Relaxed crystal structures

KNaSi2O5 (P21/c), relaxed in r2SCAN+rVV10:
{"group": "P2_1/c", "cell": {"a": 4.808, "b": 13.53, "c": 7.337, "beta": 91.31}, "sites": [["K", "4e", 0.2018, 0.2015, 0.2844], ["Na", "4e", 0.2788, 0.5941, 0.9775], ["Si", "4e", 0.1914, 0.0488, 0.781], ["Si", "4e", 0.3017, 0.6305, 0.5132], ["O", "4e", 0.1365, 0.5678, 0.6697], ["O", "4e", 0.2221, 0.7419, 0.4919], ["O", "4e", 0.2469, 0.0757, 0.5764], ["O", "4e", 0.2524, 0.5699, 0.3181], ["O", "4e", 0.3664, 0.1147, 0.933]]}

KNaMg2F6 (Fm-3m), relaxed in r2SCAN+rVV10:
{"group": "Fm-3m", "cell": {"a": 7.841}, "sites": [["K", "4a", 0, 0, 0], ["Na", "4b", 0.5, 0.5, 0.5], ["Mg", "8c", 0.25, 0.25, 0.25], ["F", "24d", 0, 0.25, 0.25]]}

KNaMg2H2F4 (P4/mmm), relaxed in r2SCAN+rVV10:
{"group": "P4/mmm", "cell": {"a": 5.593, "c": 3.817}, "sites": [["K", "1a", 0, 0, 0], ["Na", "1c", 0.5, 0.5, 0], ["Mg", "2e", 0, 0.5, 0.5], ["H", "2f", 0, 0.5, 0], ["F", "4k", 0.2548, 0.2548, 0.5]]}

KNaMg2H2F4 (Cmmm), relaxed in r2SCAN+rVV10:
{"group": "Cmmm", "cell": {"a": 7.929, "b": 7.559, "c": 3.953}, "sites": [["K", "2a", 0, 0, 0], ["Na", "2b", 0.5, 0, 0], ["Mg", "4f", 0.25, 0.25, 0.5], ["F", "4e", 0.25, 0.25, 0], ["H", "4h", 0.2288, 0, 0.5], ["F", "4j", 0, 0.281, 0.5]]}

KNaMg2H2F4 (Immm), relaxed in r2SCAN+rVV10:
{"group": "Immm", "cell": {"a": 7.652, "b": 7.82, "c": 7.892}, "sites": [["K", "2a", 0, 0, 0], ["K", "2d", 0.5, 0, 0.5], ["Na", "2b", 0, 0.5, 0.5], ["Na", "2c", 0.5, 0.5, 0], ["Mg", "8k", 0.25, 0.25, 0.25], ["H", "8l", 0, 0.2231, 0.2419], ["F", "8m", 0.2826, 0, 0.2138], ["F", "8n", 0.2663, 0.2848, 0]]}

KNaMg2H2F4 (Immm), relaxed in PBE0:
{"group": "Immm", "cell": {"a": 7.76, "b": 7.882, "c": 7.942}, "sites": [["K", "2a", 0, 0, 0], ["K", "2d", 0.5, 0, 0.5], ["Na", "2b", 0, 0.5, 0.5], ["Na", "2c", 0.5, 0.5, 0], ["Mg", "8k", 0.25, 0.25, 0.25], ["H", "8l", 0, 0.2244, 0.2416], ["F", "8m", 0.2809, 0, 0.2148], ["F", "8n", 0.2659, 0.2842, 0]]}

K2NaAlH2F4 (I4/mmm), relaxed in r2SCAN+rVV10:
{"group": "I4/mmm", "cell": {"a": 5.743, "c": 7.815}, "sites": [["Al", "2a", 0, 0, 0], ["Na", "2b", 0, 0, 0.5], ["K", "4d", 0, 0.5, 0.25], ["H", "4e", 0, 0, 0.2183], ["F", "8h", 0.2263, 0.2263, 0]]}

K2NaGaH2F4 (I4/mmm), relaxed in r2SCAN+rVV10:
{"group": "I4/mmm", "cell": {"a": 5.956, "c": 7.523}, "sites": [["Ga", "2a", 0, 0, 0], ["Na", "2b", 0, 0, 0.5], ["K", "4d", 0, 0.5, 0.25], ["H", "4e", 0, 0, 0.2113], ["F", "8h", 0.2393, 0.2393, 0]]}

CsKNaAlH2F4 (I-4m2), relaxed in r2SCAN+rVV10:
{"group": "I-4m2", "cell": {"a": 5.884, "c": 8.32}, "sites": [["Al", "2a", 0, 0, 0], ["Na", "2b", 0, 0, 0.5], ["K", "2c", 0, 0.5, 0.25], ["Cs", "2d", 0, 0.5, 0.75], ["H", "4e", 0, 0, 0.2081], ["F", "8g", 0.2226, 0.2226, 0]]}

RbKNaAlH2F4 (P42/mmc), relaxed in r2SCAN:
{"group": "P4_2/mmc", "cell": {"a": 5.829, "c": 8.041}, "sites": [["Al", "2c", 0, 0.5, 0], ["Na", "2d", 0, 0.5, 0.5], ["K", "2e", 0, 0, 0.25], ["Rb", "2f", 0.5, 0.5, 0.25], ["H", "4i", 0, 0.5, 0.2137], ["F", "8q", 0.2214, 0.2732, 0]]}

RbKNaAlH2F4 (P42/mmc), relaxed in r2SCAN+rVV10:
{"group": "P4_2/mmc", "cell": {"a": 5.798, "c": 7.969}, "sites": [["Al", "2c", 0, 0.5, 0], ["Na", "2d", 0, 0.5, 0.5], ["K", "2e", 0, 0, 0.25], ["Rb", "2f", 0.5, 0.5, 0.25], ["H", "4i", 0, 0.5, 0.2153], ["F", "8q", 0.2221, 0.2722, 0]]}
